Relaxed structures: Fm-3m Cu(100) on P-6m2 WC(10-10)

5 cells of Cu(100) on 4 of WC(10-10), with [031] along [0001]; the film is strained by +2.9% and +0.4% in the plane and −2.3% along its normal. The learned potential PET-MAD placed the film on the substrate, for up to three pairs of terminations. DFT then relaxed up to 6 Å on each side of the interface, with the rest of the substrate held and the rest of the film rigid, and the same atoms of each slab alone.

The interface (C20Cu35W20), relaxed in r2SCAN+rVV10:
75
Lattice="5.6658 0 0 0 5.8098 0 0 0 35.84" pbc="T T F"
W 2.83 0 6.527
W 5.663 0 6.527
W 2.83 2.905 6.527
W 5.663 2.905 6.527
C 1.413 1.452 7.253
C 4.246 1.452 7.253
C 1.413 4.357 7.253
C 4.246 4.357 7.253
W 2.831 1.453 8.958
W 5.664 1.453 8.958
W 2.831 4.357 8.958
W 5.664 4.357 8.958
C 1.411 0 9.814
C 4.244 0 9.814
C 1.411 2.905 9.814
C 4.244 2.905 9.814
W 0 0 11.488
W 2.833 0 11.488
W 0 2.905 11.488
W 2.833 2.905 11.488
C 1.416 1.453 12.327
C 4.249 1.453 12.327
C 1.416 4.357 12.327
C 4.249 4.357 12.327
W 2.834 1.454 14.004
W 5.665 1.451 14.004
W 2.834 4.359 14.003
W 5.664 4.356 14.003
C 1.413 0.003 14.829
C 4.245 0.002 14.85
C 1.42 2.902 14.829
C 4.253 2.903 14.849
W 2.826 0.002 16.518
W 0.007 2.903 16.517
W 2.831 2.915 16.519
W 0.001 5.801 16.519
C 1.416 4.357 17.137
C 1.417 1.452 17.251
C 4.248 1.453 17.331
C 4.252 4.356 17.278
Cu 0.285 1.045 18.965
Cu 2.594 1.836 18.956
Cu 4.681 3.204 18.994
Cu 1.441 4.34 19.045
Cu 3.855 5.494 18.99
Cu 2.007 0.265 20.744
Cu 0.872 2.617 20.746
Cu 4.27 1.442 20.768
Cu 3.12 3.759 20.765
Cu 5.422 4.934 20.761
Cu 0.31 0.864 22.48
Cu 2.568 2.018 22.481
Cu 4.839 3.186 22.481
Cu 1.438 4.347 22.487
Cu 3.705 5.506 22.481
Cu 2.006 0.279 24.212
Cu 4.272 1.441 24.212
Cu 0.872 2.603 24.212
Cu 3.139 3.765 24.212
Cu 5.405 4.927 24.212
Cu 0.305 0.861 25.922
Cu 2.572 2.023 25.922
Cu 4.838 3.185 25.922
Cu 1.439 4.347 25.922
Cu 3.705 5.509 25.922
Cu 2.003 0.278 27.663
Cu 4.27 1.44 27.663
Cu 0.87 2.602 27.663
Cu 3.136 3.764 27.663
Cu 5.403 4.926 27.663
Cu 0.303 0.86 29.34
Cu 2.569 2.022 29.34
Cu 4.835 3.184 29.34
Cu 1.436 4.346 29.34
Cu 3.702 5.508 29.34

The strained slab of Fm-3m Cu(100) alone (Cu35), relaxed in r2SCAN+rVV10:
35
Lattice="5.6658 0 0 0 5.8098 0 0 0 24" pbc="T T F"
Cu 0.312 0.856 6.841
Cu 2.579 2.019 6.841
Cu 4.845 3.181 6.841
Cu 1.445 4.343 6.842
Cu 3.711 5.505 6.841
Cu 2.012 0.276 8.526
Cu 4.279 1.438 8.525
Cu 0.879 2.599 8.525
Cu 3.145 3.762 8.525
Cu 5.411 4.924 8.526
Cu 0.312 0.857 10.266
Cu 2.579 2.019 10.266
Cu 4.845 3.181 10.266
Cu 1.446 4.343 10.265
Cu 3.712 5.505 10.266
Cu 2.013 0.276 12.001
Cu 4.279 1.438 12.001
Cu 0.879 2.6 12.001
Cu 3.146 3.762 12.001
Cu 5.412 4.924 12.001
Cu 0.312 0.858 13.711
Cu 2.579 2.02 13.711
Cu 4.845 3.182 13.711
Cu 1.446 4.344 13.711
Cu 3.712 5.506 13.711
Cu 2.01 0.275 15.452
Cu 4.277 1.437 15.452
Cu 0.877 2.599 15.452
Cu 3.144 3.761 15.452
Cu 5.41 4.923 15.452
Cu 0.31 0.857 17.129
Cu 2.576 2.018 17.129
Cu 4.842 3.18 17.129
Cu 1.443 4.342 17.129
Cu 3.709 5.504 17.129
